Relaxed structures: I23 Bi12SiO20(100) on P3121 GeO2(10-11)

1 cell of Bi12SiO20(100) on 3 of GeO2(10-11), with [010] along [1-10-1]; the film is strained by +3.8% and −0.6% in the plane and −0.4% along its normal. The learned potential PET-MAD placed the film on the substrate, for up to three pairs of terminations. DFT then relaxed up to 6 Å on each side of the interface, with the rest of the substrate held and the rest of the film rigid, and the same atoms of each slab alone.

The interface (48 Bi, 54 Ge, 188 O and 4 Si atoms), relaxed in r2SCAN+rVV10:
294
Lattice="-7.3912 -7.081 0 7.3912 -7.081 0 0 0 53.76" pbc="T T F"
O 1.524 -12.235 6.903
O -0.94 -5.154 6.903
O 3.988 -5.154 6.903
O -0.445 -10.129 7.612
O -2.909 -3.048 7.612
O 2.019 -3.048 7.612
Ge 0.605 -11.501 8.054
Ge -1.859 -4.419 8.054
Ge 3.069 -4.419 8.054
O -2.608 -8.377 8.199
O 2.32 -8.377 8.199
O -0.144 -1.296 8.199
Ge -1.002 -8.905 8.65
Ge 3.925 -8.905 8.65
O -5.106 -7.354 8.748
O -0.179 -7.354 8.748
O 4.749 -7.354 8.748
Ge 1.462 -1.824 8.65
Ge -3.435 -7.1 9.002
Ge 1.492 -7.1 9.002
Ge 6.42 -7.1 9.002
O -0.537 -12.542 9.059
O -3 -5.461 9.059
O 1.927 -5.461 9.059
O 1.402 -10.815 9.539
O -1.062 -3.733 9.539
O 3.866 -3.734 9.539
O -1.032 -9.365 10.36
O 3.895 -9.365 10.36
O 1.431 -2.284 10.36
O -3.124 -7.446 10.956
O 1.803 -7.446 10.956
O 6.731 -7.446 10.956
Ge 1.156 -11.416 11.132
Ge -1.308 -4.335 11.132
Ge 3.62 -4.335 11.132
O -5.387 -5.863 11.432
O -0.46 -5.863 11.432
O 4.468 -5.863 11.432
Ge -2.12 -8.883 11.594
Ge 2.807 -8.883 11.594
Ge 0.343 -1.802 11.594
O -0.425 -11.698 11.819
O -2.889 -4.617 11.819
O 2.039 -4.617 11.819
Ge -3.773 -6.081 12.021
Ge 1.154 -6.081 12.021
Ge 6.082 -6.081 12.021
O -3.201 -10.109 12.164
O 1.726 -10.109 12.164
O -0.737 -3.028 12.164
O -1.168 -8.378 12.951
O 3.76 -8.378 12.951
O 1.296 -1.297 12.951
O -3.632 -6.617 13.662
O 1.296 -6.617 13.662
O 6.223 -6.617 13.662
O 1.726 -11.968 14.449
O -0.737 -4.887 14.449
O 4.19 -4.887 14.449
Ge -1.364 -8.863 14.624
Ge 3.564 -8.863 14.624
Ge 1.1 -1.782 14.624
O -0.559 -10.393 14.914
O -3.022 -3.312 14.914
O 1.905 -3.312 14.914
Ge -4.664 -6.212 15.009
Ge 0.264 -6.212 15.009
Ge 5.191 -6.212 15.009
O -3.022 -9.112 15.105
O 1.905 -9.112 15.105
O -0.559 -2.031 15.105
Ge 1.1 -10.642 15.395
Ge -1.364 -3.561 15.395
Ge 3.564 -3.561 15.395
O -5.665 -7.537 15.57
O -0.737 -7.537 15.57
O 4.19 -7.537 15.57
O -1.168 -12.887 16.357
O -3.632 -5.806 16.357
O 1.296 -5.806 16.357
O 1.296 -11.127 17.068
O -1.168 -4.046 17.068
O 3.76 -4.046 17.068
O -0.737 -9.396 17.855
O 4.19 -9.396 17.855
O 1.726 -2.315 17.855
Ge -3.827 -6.292 18.029
Ge 1.1 -6.292 18.029
Ge 6.027 -6.292 18.029
O -3.022 -7.822 18.319
O 1.905 -7.822 18.319
O -0.559 -0.74 18.319
Ge 0.264 -10.721 18.415
Ge -2.2 -3.64 18.415
Ge 2.727 -3.64 18.415
O -5.486 -6.54 18.511
O -0.559 -6.54 18.511
O 4.369 -6.54 18.511
Ge -6.291 -8.07 18.8
Ge -1.364 -8.07 18.8
Ge 3.564 -8.07 18.8
O -0.737 -12.047 18.975
O -3.201 -4.966 18.975
O 1.726 -4.966 18.975
O -3.632 -10.316 19.762
O 1.296 -10.316 19.762
O -1.168 -3.235 19.762
O -1.168 -8.555 20.473
O 3.76 -8.555 20.473
O 1.296 -1.474 20.473
O -3.186 -6.791 21.239
O 6.751 -6.802 21.191
Ge 1.124 -10.888 21.391
Ge 3.577 -3.709 21.437
O 1.669 -6.842 21.466
Ge -1.343 -3.686 21.453
O 4.401 -5.246 21.627
O -5.416 -5.26 21.748
Ge -2.209 -8.124 21.796
O -0.526 -5.194 21.809
Ge 0.313 -1.051 21.85
O -0.512 -11.053 21.918
Ge 2.807 -8.08 21.85
O -3.01 -3.952 21.916
O 1.936 -3.973 21.936
Ge -1.349 -12.603 22.132
Ge -3.754 -5.503 22.274
O -3.174 -9.463 22.36
Ge 1.098 -5.439 22.397
O -0.75 -2.339 22.368
O 1.751 -9.525 22.488
O -1.119 -7.688 23.076
O 3.981 -7.743 23.061
O -5.991 -7.807 23.159
O 6.266 -6.057 23.755
O -3.5 -6.03 23.902
O 1.358 -5.802 24.075
Ge 1.38 -9.801 24.395
O 1.945 -11.378 24.64
O -3.004 -11.25 24.59
Ge -1.285 -8.182 24.744
O -0.289 -9.665 24.814
Ge 3.871 -8.061 24.78
O -0.735 -4.182 24.826
Ge -6.151 -8.226 24.871
O 2.15 -8.4 25.076
O 4.529 -9.605 25.179
Ge 5.509 -5.389 25.194
O 2.046 -2.667 25.231
O -2.873 -8.503 25.323
O -0.428 -1.398 25.274
Ge -4.407 -5.609 25.376
Ge 0.303 -5.432 25.471
Ge -3.678 -10.034 25.68
O -0.605 -6.945 25.725
O 4.385 -6.723 25.735
O -5.535 -6.884 25.76
Ge -1.238 -2.843 25.835
O -0.752 -12.195 26.399
O -3.482 -5.213 26.728
O 0.877 -5.183 27.053
O -3.338 -10.623 27.262
O -1.539 -3.156 27.509
Bi 3.49 -10.135 27.893
Bi 0.89 -7.51 28
O -0.48 -0.539 28.018
Bi -0.312 -10.818 28.284
O -1.132 -8.264 28.292
Bi 5.11 -6.535 28.321
O -4.309 -7.879 28.515
O 3.884 -8.165 28.713
O 1.298 -2.692 28.736
O 1.371 -9.551 28.829
Bi -2.611 -6.811 28.982
O 1.115 -12.25 29.138
Bi -4.065 -10.237 29.217
O 3.018 -5.302 29.291
Bi -0.225 -3.948 29.286
Bi -6.359 -7.449 29.375
O -3.443 -3.814 29.764
O 0.53 -6.741 29.891
O -1.507 -10.991 30.169
O 5.816 -6.569 30.435
Bi 2.13 -11.308 30.947
O -2.381 -7.784 30.933
O -0.79 -2.508 30.864
Bi 2.249 -6.097 31.082
Si -1.55 -12.23 31.265
Bi 4.743 -8.744 31.29
Bi -0.52 -8.627 31.343
O -4.516 -6.098 31.335
O 1.253 -4.264 31.277
O 4.469 -5.037 32.148
O -0.215 -12.198 32.191
O 0.08 -6.946 32.526
O -3.338 -3.363 32.5
Bi -3.782 -9.842 32.893
Bi -6.831 -7.513 32.885
Bi -3.05 -6.258 32.975
Bi -0.169 -4.017 32.971
O -1.609 -9.45 33.139
O 5.781 -7.908 33.14
O 1.22 -9.745 33.63
O 2.953 -7.615 33.632
O -4.18 -7.841 33.717
O 0.959 -2.431 33.709
O -4.522 -5.146 34.198
O 1.303 -5.131 34.197
Bi -0.39 -10.896 34.325
Bi 4.563 -6.464 34.326
Bi 3.28 -10.082 34.405
Bi 0.888 -7.275 34.403
O -3.558 -10.586 34.826
O -7.05 -6.771 34.82
O -1.613 -6.474 35.22
O -1.606 -3.79 35.23
O -0.74 -9.504 36.043
O 4.911 -7.857 36.041
Bi -5.309 -6.192 36.019
Bi 2.088 -4.089 36.019
Si -1.611 -5.135 36.182
O 1.239 -11.381 36.297
Bi -2.607 -8.61 36.29
O 2.931 -5.978 36.301
Bi -0.615 -1.673 36.288
O -2.952 -5.125 37.147
O -0.268 -5.145 37.145
O -3.388 -10.35 37.484
O -7.219 -7.004 37.481
Bi 3.609 -9.842 37.906
Bi 0.56 -7.513 37.898
Bi -0.169 -11.098 37.983
Bi 4.341 -6.258 37.988
O -1.61 -7.908 38.152
O -1.609 -2.369 38.151
O -4.438 -7.615 38.644
O 1.219 -2.664 38.642
O 0.96 -9.512 38.722
O 3.212 -7.841 38.729
O 1.303 -12.212 39.209
O 2.869 -5.146 39.21
Bi -2.828 -6.463 39.338
Bi -0.39 -3.815 39.338
Bi -4.111 -10.082 39.418
Bi -6.503 -7.275 39.415
O 0.342 -6.771 39.832
O -3.558 -3.505 39.839
O -1.606 -10.871 40.242
O 5.779 -6.474 40.232
Bi 2.088 -11.17 41.031
Bi 2.082 -6.192 41.031
O -2.48 -7.857 41.053
O -0.74 -2.423 41.056
Si -1.611 -12.216 41.194
Bi -0.615 -8.754 41.3
Bi 4.784 -8.61 41.303
O -4.46 -5.978 41.313
O 1.239 -4.3 41.31
O -0.241 -12.283 42.129
O 4.413 -5.068 42.132
O 0.158 -7.015 42.511
O -3.372 -3.257 42.526
Bi -3.658 -10.044 42.941
Bi -6.955 -7.31 42.94
Bi -2.974 -6.193 42.943
Bi -0.24 -4.081 42.945
O -1.587 -9.654 43.009
O 5.757 -7.703 43.008
O 1.204 -9.672 43.641
O 2.978 -7.692 43.64
O -3.714 -7.946 43.909
O 0.501 -2.324 43.903
O -4.501 -5.237 44.187
O 1.298 -5.035 44.184
Bi 3.296 -9.951 44.49
Bi 0.876 -7.404 44.476
Bi -0.254 -10.88 44.571
Bi 4.433 -6.484 44.576
O -3.505 -10.438 45.01
O -7.094 -6.913 45.01
O -1.647 -6.486 45.066
O -1.552 -3.786 45.073
O -0.793 -9.125 45.644
O 4.981 -8.228 45.647
Bi -2.717 -8.452 45.808
Bi -0.486 -1.823 45.806
Si -1.601 -5.138 46.041
O 1.399 -11.078 46.123
O 2.782 -6.281 46.116
Bi -5.023 -5.781 46.172
Bi 1.811 -4.495 46.174
O -3.017 -5.14 46.843
O -0.192 -5.156 46.856

The strained slab of I23 Bi12SiO20(100) alone (48 Bi, 80 O and 4 Si atoms), relaxed in r2SCAN+rVV10:
132
Lattice="-7.3912 -7.081 0 7.3912 -7.081 0 0 0 33.6" pbc="T T F"
Bi 3.655 -5.693 7.048
O -3.225 -10.664 7.414
O 5.74 -5.939 7.357
Bi 3.556 -9.602 7.564
Bi 0.585 -7.62 7.704
Bi -0.934 -10.721 7.863
O 1.218 -9.548 8.106
O 3.081 -7.631 8.055
O -1.756 -2.022 8.138
O -1.348 -8.454 8.245
O 1.017 -2.673 8.231
O -4.414 -7.89 8.328
Bi 7.161 -7.112 8.436
O 0.782 -12.258 8.794
O 2.55 -5.17 8.77
Bi -2.878 -6.818 9.048
Bi -0.611 -3.623 9.021
Bi 2.951 -2.857 9.048
O 3.676 -10.599 9.374
O 0.368 -6.896 9.621
O -1.602 -10.978 9.884
O 5.954 -6.642 10.138
Bi 1.908 -11.386 10.416
Bi 2.095 -6.109 10.661
O -2.477 -7.904 10.828
O -4.357 -6.036 10.802
O -0.821 -2.461 10.785
Si -1.56 -12.269 10.921
O 1.155 -4.284 10.961
Bi -0.544 -8.715 11.059
Bi 4.661 -8.678 11.078
O 4.44 -5.181 11.767
O -0.247 -12.153 11.883
O 0.102 -6.999 12.203
O -3.344 -3.304 12.218
Bi -3.815 -9.854 12.602
Bi -6.864 -7.524 12.594
Bi -3.083 -6.269 12.684
Bi -0.201 -4.029 12.679
O -1.642 -9.462 12.847
O 5.748 -7.92 12.848
O 1.187 -9.757 13.338
O 2.92 -7.627 13.34
O -4.212 -7.853 13.425
O 0.927 -2.443 13.418
O -4.555 -5.158 13.906
O 1.27 -5.143 13.905
Bi -0.423 -10.908 14.034
Bi 4.53 -6.475 14.034
Bi 3.247 -10.094 14.114
Bi 0.856 -7.287 14.111
O 0.309 -13.864 14.528
O -3.591 -10.598 14.535
O -1.645 -6.485 14.928
O -1.639 -3.802 14.938
O 4.878 -7.868 15.749
Bi -5.342 -6.204 15.727
Bi 2.055 -4.1 15.727
O -0.773 -9.516 15.752
Si -1.644 -5.147 15.89
O 1.206 -11.392 16.006
Bi -2.64 -8.622 15.999
O 2.898 -5.99 16.009
Bi -0.647 -1.685 15.996
O -0.3 -5.156 16.853
O -2.985 -5.137 16.856
O -3.421 -10.362 17.192
O -7.252 -7.015 17.189
Bi 3.576 -9.854 17.614
Bi 0.527 -7.524 17.606
Bi -0.201 -11.11 17.691
Bi 4.308 -6.269 17.696
O -1.643 -7.92 17.861
O -1.642 -2.381 17.86
O 0.927 -9.524 18.43
O 3.179 -7.853 18.438
O -4.471 -7.627 18.352
O 1.187 -2.676 18.351
O 1.27 -12.224 18.918
O 2.836 -5.158 18.919
Bi -2.861 -6.475 19.047
Bi -0.423 -3.827 19.046
Bi -4.144 -10.094 19.126
Bi -6.536 -7.287 19.124
O 0.309 -6.783 19.54
O -3.591 -3.517 19.547
O 5.746 -6.485 19.941
O -1.639 -10.883 19.951
Bi 2.055 -11.181 20.739
Bi 2.049 -6.204 20.739
O -2.513 -7.868 20.762
O -0.773 -2.435 20.764
Si -1.644 -12.228 20.903
Bi -0.648 -8.766 21.009
Bi 4.751 -8.622 21.011
O -4.493 -5.99 21.021
O 1.206 -4.311 21.018
O -0.274 -12.295 21.838
O 4.38 -5.08 21.84
O 0.126 -7.027 22.219
O -3.405 -3.269 22.234
Bi -3.69 -10.056 22.65
Bi -6.987 -7.322 22.648
O -1.619 -9.666 22.717
O 5.724 -7.715 22.716
Bi -3.006 -6.205 22.652
Bi -0.273 -4.092 22.653
O 1.172 -9.684 23.349
O 2.945 -7.704 23.348
O -3.747 -7.958 23.617
O 0.468 -2.335 23.611
O -4.534 -5.249 23.895
O 1.266 -5.047 23.892
Bi 3.263 -9.962 24.198
Bi 0.843 -7.416 24.184
Bi -0.287 -10.892 24.28
Bi 4.4 -6.496 24.284
O -3.538 -10.45 24.719
O -7.127 -6.925 24.719
O -1.68 -6.498 24.774
O -1.585 -3.798 24.781
O -0.826 -9.137 25.352
O 4.948 -8.24 25.355
Bi -2.75 -8.464 25.516
Bi -0.519 -1.834 25.515
Si -1.634 -5.15 25.75
O 1.366 -11.089 25.832
O 2.749 -6.292 25.825
Bi -5.056 -5.793 25.881
Bi 1.778 -4.507 25.882
O -3.05 -5.151 26.552
O -0.225 -5.168 26.564

The interface (48 Bi, 54 Ge, 188 O and 4 Si atoms), relaxed in r2SCAN+rVV10:
294
Lattice="-7.3912 -7.081 0 7.3912 -7.081 0 0 0 53.76" pbc="T T F"
O 1.524 -12.235 6.853
O -0.94 -5.154 6.853
O 3.988 -5.154 6.853
O -0.445 -10.129 7.562
O -2.909 -3.048 7.562
O 2.019 -3.048 7.562
Ge 0.605 -11.501 8.004
Ge -1.859 -4.419 8.004
Ge 3.069 -4.419 8.004
O -2.608 -8.377 8.149
O 2.32 -8.377 8.149
O -0.144 -1.296 8.149
Ge -1.002 -8.905 8.6
Ge 3.925 -8.905 8.6
Ge 1.462 -1.824 8.6
O -5.106 -7.354 8.698
O -0.179 -7.354 8.698
O 4.749 -7.354 8.698
O -0.537 -12.542 9.009
Ge -3.435 -7.1 8.952
Ge 1.492 -7.1 8.952
Ge 6.42 -7.1 8.952
O -3 -5.461 9.009
O 1.927 -5.461 9.009
O 1.402 -10.815 9.489
O -1.062 -3.733 9.489
O 3.866 -3.734 9.489
O -1.032 -9.365 10.31
O 3.895 -9.365 10.31
O 1.431 -2.284 10.31
O -3.124 -7.446 10.906
O 1.803 -7.446 10.906
O 6.731 -7.446 10.906
Ge 1.156 -11.416 11.082
Ge -1.308 -4.335 11.082
Ge 3.62 -4.335 11.082
O -5.387 -5.863 11.382
O -0.46 -5.863 11.382
O 4.468 -5.863 11.382
Ge -2.12 -8.883 11.544
Ge 2.807 -8.883 11.544
Ge 0.343 -1.802 11.544
O -0.425 -11.698 11.769
O -2.889 -4.617 11.769
O 2.039 -4.617 11.769
Ge -3.773 -6.081 11.971
Ge 1.154 -6.081 11.971
Ge 6.082 -6.081 11.971
O -3.201 -10.109 12.114
O 1.726 -10.109 12.114
O -0.737 -3.028 12.114
O -1.168 -8.378 12.901
O 3.76 -8.378 12.901
O 1.296 -1.297 12.901
O -3.632 -6.617 13.612
O 1.296 -6.617 13.612
O 6.223 -6.617 13.612
O 1.726 -11.968 14.399
O -0.737 -4.887 14.399
O 4.19 -4.887 14.399
Ge -1.364 -8.863 14.574
Ge 3.564 -8.863 14.574
Ge 1.1 -1.782 14.574
O -0.559 -10.393 14.864
O -3.022 -3.312 14.864
O 1.905 -3.312 14.864
Ge -4.664 -6.212 14.959
Ge 0.264 -6.212 14.959
Ge 5.191 -6.212 14.959
O -3.022 -9.112 15.055
O 1.905 -9.112 15.055
O -0.559 -2.031 15.055
Ge 1.1 -10.642 15.345
Ge -1.364 -3.561 15.345
Ge 3.564 -3.561 15.345
O -5.665 -7.537 15.52
O -0.737 -7.537 15.52
O 4.19 -7.537 15.52
O -1.168 -12.887 16.307
O -3.632 -5.806 16.307
O 1.296 -5.806 16.307
O 1.296 -11.127 17.018
O -1.168 -4.046 17.018
O 3.76 -4.046 17.018
O -0.737 -9.396 17.805
O 4.19 -9.396 17.805
O 1.726 -2.315 17.805
Ge -3.827 -6.292 17.98
Ge 1.1 -6.292 17.98
Ge 6.027 -6.292 17.98
O -3.022 -7.822 18.269
O 1.905 -7.822 18.269
O -0.559 -0.74 18.269
Ge 0.264 -10.721 18.365
Ge -2.2 -3.64 18.365
Ge 2.727 -3.64 18.365
O -5.486 -6.54 18.461
O -0.559 -6.54 18.461
O 4.369 -6.54 18.461
Ge -6.291 -8.07 18.75
Ge -1.364 -8.07 18.75
Ge 3.564 -8.07 18.75
O -0.737 -12.047 18.925
O -3.201 -4.966 18.925
O 1.726 -4.966 18.925
O -3.632 -10.316 19.712
O 1.296 -10.316 19.712
O -1.168 -3.235 19.712
O -1.168 -8.555 20.423
O 3.76 -8.555 20.423
O 1.296 -1.474 20.423
O 1.702 -6.816 21.163
O -3.242 -6.795 21.256
Ge -1.349 -3.797 21.344
Ge 1.114 -10.816 21.388
O 6.677 -6.886 21.362
Ge 3.605 -3.723 21.391
Ge 2.695 -8.132 21.729
O -5.45 -5.244 21.688
O -0.485 -5.248 21.666
O 4.413 -5.249 21.673
O -0.538 -11.092 21.849
Ge -2.208 -8.118 21.756
Ge 0.408 -1.031 21.846
O -2.976 -3.977 21.885
O 1.943 -3.975 21.87
Ge 1.164 -5.515 22.201
Ge -1.354 -12.582 22.256
O -3.152 -9.479 22.318
O 1.754 -9.484 22.318
Ge -3.821 -5.493 22.272
O -0.663 -2.473 22.458
O 3.769 -7.651 23.005
O -1.19 -7.582 23.044
O -5.805 -7.866 23.079
O 1.426 -6.045 23.826
O 6.223 -6.004 23.907
O -3.595 -5.834 23.951
Ge -1.02 -2.759 24.366
O 1.503 -11.502 24.605
Ge 3.664 -8.264 24.631
O -2.714 -2.629 24.607
O -0.532 -9.707 24.724
Ge -1.318 -8.146 24.696
O -0.525 -4.356 24.658
Ge -5.88 -8.227 24.814
O 4.202 -4.299 24.782
O -0.233 -1.401 25.088
O 2.086 -8.652 25.202
O -2.949 -8.473 25.184
Ge 0.56 -5.632 25.326
Ge 5.219 -5.622 25.303
O 2.108 -2.703 25.267
Ge 1.023 -10.043 25.409
Ge -4.603 -5.387 25.364
O 4.29 -7.075 25.719
O -0.542 -6.962 25.681
Ge -3.611 -9.998 25.798
O -5.338 -6.934 25.784
O -3.805 -4.383 26.467
O 1.567 -5.421 26.672
O -1.333 -12.373 26.757
O 0.826 -10.034 27.13
O -3.268 -10.156 27.473
O 1.299 -12.65 27.822
Bi 1.633 -7.189 28.222
Bi -3.239 -3.116 28.168
Si 0.975 -11.178 28.308
Bi 0.155 -0.367 28.391
O -5.455 -8.427 28.53
O -0.321 -6.702 28.547
Bi -2.414 -11.81 28.567
O -2.42 -4.815 28.813
O -0.405 -11.057 29.19
O 2.28 -10.68 29.184
O 2.644 -5.728 29.411
O -0.97 -2.128 29.458
Bi -1.201 -8.397 29.963
Bi -4.311 -6.464 29.959
Bi -0.663 -4.959 29.977
Bi 2.091 -2.767 30.249
O 0.947 -8.212 30.251
O -6.588 -6.756 30.334
O 3.713 -8.614 30.579
O 5.438 -6.276 30.625
O -1.706 -6.561 30.937
O -4.028 -8.364 30.975
O 3.87 -3.932 31.157
Bi 2.094 -9.65 31.449
Bi 3.295 -6.017 31.397
O -1.964 -3.859 31.41
Bi -1.669 -1.745 31.379
Bi -0.326 -12.331 31.52
O -1.036 -9.277 31.93
O -4.521 -5.57 31.878
O 1.031 -5.21 32.27
O 0.923 -2.552 32.262
O 0.062 -13.694 33.116
Bi -2.761 -9.926 33.094
O 1.802 -8.26 33.118
Bi -2.767 -4.948 33.094
Si 0.931 -3.891 33.257
O -1.918 -11.816 33.376
O 3.781 -10.137 33.373
Bi -5.464 -7.51 33.363
Bi -0.065 -7.366 33.366
O -0.41 -3.881 34.222
O 2.274 -3.901 34.22
O -0.846 -9.106 34.559
O -4.677 -5.76 34.556
Bi 3.102 -6.269 34.973
Bi -1.24 -1.518 34.981
Bi -0.508 -12.095 35.063
Bi 2.373 -9.855 35.058
O 0.932 -6.664 35.228
O 0.933 -1.125 35.227
O -3.63 -8.501 35.718
O -1.896 -6.372 35.719
O 3.502 -8.268 35.797
O 5.754 -6.598 35.805
O -1.98 -10.983 36.286
O -3.547 -3.887 36.285
Bi -0.287 -5.22 36.414
Bi 2.152 -2.571 36.413
Bi -1.569 -8.838 36.493
Bi -3.961 -6.031 36.491
O 2.883 -5.527 36.907
O -1.016 -2.262 36.914
O 0.93 -12.311 37.308
O 0.935 -9.627 37.318
O -5.589 -8.26 38.131
O 0.062 -6.613 38.129
Bi 4.624 -4.948 38.106
Bi -2.761 -2.845 38.106
Si 0.931 -10.973 38.27
O -3.61 -10.137 38.385
Bi 1.927 -7.51 38.376
O -1.918 -4.735 38.388
Bi -0.065 -0.285 38.378
O -0.41 -10.962 39.235
O 2.274 -10.982 39.233
O 2.714 -5.76 39.569
O -0.846 -2.025 39.572
Bi -1.24 -8.599 39.993
Bi -4.289 -6.269 39.986
Bi -0.508 -5.014 40.075
Bi 2.373 -2.774 40.071
O 0.933 -8.207 40.239
O -6.46 -6.664 40.24
O 3.761 -8.501 40.73
O 5.495 -6.372 40.732
O -3.89 -8.268 40.81
O -1.638 -6.598 40.817
O -1.98 -3.902 41.298
O 3.845 -3.887 41.297
Bi -0.286 -12.301 41.426
Bi 2.152 -9.652 41.425
Bi 3.43 -6.031 41.503
Bi -1.569 -1.757 41.505
O -1.022 -9.376 41.891
O -4.503 -5.496 41.886
O 1.181 -5.208 42.435
O 0.685 -2.581 42.442
O 0.036 -13.664 43.136
Bi -2.716 -9.908 43.11
O 1.831 -8.288 43.134
Bi -2.814 -4.966 43.114
O -1.9 -11.845 43.331
O 3.759 -10.11 43.324
Bi -5.534 -7.535 43.397
Bi 0.007 -7.343 43.403
Si 0.933 -3.896 43.373
O -0.346 -4.209 44.387
O 2.219 -3.59 44.382
O -0.823 -9.091 44.515
O -4.701 -5.786 44.509
Bi -0.723 -12.102 45.104
Bi 2.598 -9.845 45.105
O 0.925 -6.706 45.236
O 0.949 -1.08 45.238
Bi 3.069 -6.139 45.341
Bi -1.198 -1.641 45.338
O -3.647 -8.374 45.743
O -1.869 -6.5 45.736
O 3.533 -8.19 45.886
O 5.745 -6.678 45.9
O -2.278 -10.912 45.984
O -3.235 -3.964 45.97
Bi -1.715 -8.879 46.376
Bi -3.803 -5.996 46.367
Bi -0.196 -5.127 46.403
Bi 2.059 -2.666 46.401
O 2.08 -4.999 46.842
O -0.211 -2.792 46.834

The strained slab of I23 Bi12SiO20(100) alone (48 Bi, 80 O and 4 Si atoms), relaxed in r2SCAN+rVV10:
132
Lattice="-7.3912 -7.081 0 7.3912 -7.081 0 0 0 33.6" pbc="T T F"
O 1.036 -12.372 7.145
O 0.738 -9.588 7.145
O -5.268 -8.153 7.935
Bi 1.447 -7.66 7.872
Bi -7.065 -7.219 7.872
O -0.35 -6.726 7.937
Si 0.887 -10.98 7.963
Bi 4.325 -9.782 8.259
Bi 4.843 -5.095 8.26
O -3.202 -10.251 8.413
O -2.414 -4.627 8.416
O -0.474 -11.136 8.915
O 2.249 -10.823 8.914
O 2.835 -5.724 9.041
O -1.061 -2.07 9.043
Bi -1.47 -8.603 9.527
Bi -4.148 -6.272 9.525
Bi -0.625 -5.091 9.473
Bi 2.4 -2.705 9.47
O 0.979 -8.196 9.872
O -6.593 -6.681 9.87
O 3.824 -8.907 10.19
O 5.342 -5.972 10.191
O -3.789 -8.313 10.373
O -1.827 -6.564 10.376
Bi -0.283 -12.252 11.084
Bi 2.058 -9.709 11.082
Bi 3.149 -5.931 11.119
O -1.781 -3.911 11.091
O 3.559 -3.886 11.089
Bi -1.379 -1.865 11.121
O -1.109 -9.37 11.468
O -4.506 -5.507 11.466
O 0.997 -5.25 11.922
O 0.778 -2.539 11.924
O 0.017 -13.698 12.745
Bi -2.805 -9.93 12.723
O 1.758 -8.264 12.747
Bi -2.811 -4.952 12.723
Si 0.887 -3.895 12.886
O -1.963 -11.82 13.005
O 3.737 -10.141 13.002
Bi -5.508 -7.514 12.992
Bi -0.11 -7.37 12.995
O 2.23 -3.905 13.849
O -0.455 -3.885 13.851
O -0.89 -9.11 14.188
O -4.721 -5.764 14.185
Bi 3.058 -6.273 14.602
Bi -1.284 -1.522 14.61
Bi -0.552 -12.099 14.692
Bi 2.329 -9.859 14.687
O 0.887 -6.668 14.857
O 0.889 -1.129 14.855
O -3.674 -8.505 15.346
O -1.941 -6.376 15.348
O 3.457 -8.273 15.426
O 5.709 -6.602 15.434
O -2.024 -10.987 15.914
O -3.591 -3.891 15.914
Bi -0.331 -5.224 16.043
Bi 2.108 -2.575 16.042
Bi -1.614 -8.842 16.122
Bi -4.005 -6.035 16.119
O 2.839 -5.531 16.536
O -1.061 -2.265 16.543
O 0.885 -12.315 16.936
O 0.891 -9.631 16.946
Bi 4.58 -4.952 17.735
Bi -2.805 -2.849 17.735
O -5.633 -8.264 17.76
O 0.017 -6.617 17.758
Si 0.887 -10.977 17.898
O -3.655 -10.141 18.014
Bi 1.883 -7.514 18.004
O -1.963 -4.739 18.017
Bi -0.11 -0.289 18.007
O -0.455 -10.966 18.864
O 2.23 -10.986 18.861
O 2.67 -5.764 19.198
O -0.89 -2.029 19.2
Bi -1.284 -8.603 19.622
Bi -4.333 -6.273 19.614
Bi -0.552 -5.018 19.704
Bi 2.329 -2.778 19.699
O 0.889 -8.21 19.868
O -6.504 -6.668 19.869
O 3.717 -8.505 20.359
O -3.934 -8.273 20.438
O -1.682 -6.602 20.446
O 5.451 -6.376 20.36
O -2.025 -3.906 20.927
O 3.801 -3.891 20.926
Bi -0.331 -12.305 21.055
Bi 2.108 -9.656 21.054
Bi 3.386 -6.035 21.132
Bi -1.614 -1.761 21.134
O -1.066 -9.38 21.519
O -4.547 -5.5 21.515
O 1.136 -5.212 22.064
O 0.641 -2.585 22.07
Bi -2.76 -9.912 22.739
Bi -2.858 -4.97 22.742
O -0.008 -13.668 22.765
O 1.787 -8.291 22.763
O -1.944 -11.849 22.959
O 3.715 -10.114 22.952
Bi -5.578 -7.539 23.025
Bi -0.037 -7.347 23.032
Si 0.889 -3.9 23.001
O -0.39 -4.213 24.016
O 2.174 -3.594 24.01
O -0.867 -9.095 24.143
O -4.746 -5.79 24.138
Bi -0.767 -12.107 24.733
Bi 2.554 -9.849 24.734
O 0.88 -6.71 24.865
O 0.905 -1.084 24.867
Bi 3.025 -6.143 24.97
Bi -1.242 -1.645 24.967
O -3.692 -8.378 25.372
O -1.913 -6.504 25.365
O 3.489 -8.194 25.515
O 5.701 -6.682 25.529
O -2.323 -10.916 25.613
O -3.279 -3.968 25.599
Bi -1.759 -8.883 26.005
Bi -3.847 -6 25.996
Bi -0.24 -5.131 26.032
Bi 2.015 -2.67 26.03
O 2.036 -5.003 26.47
O -0.256 -2.796 26.462
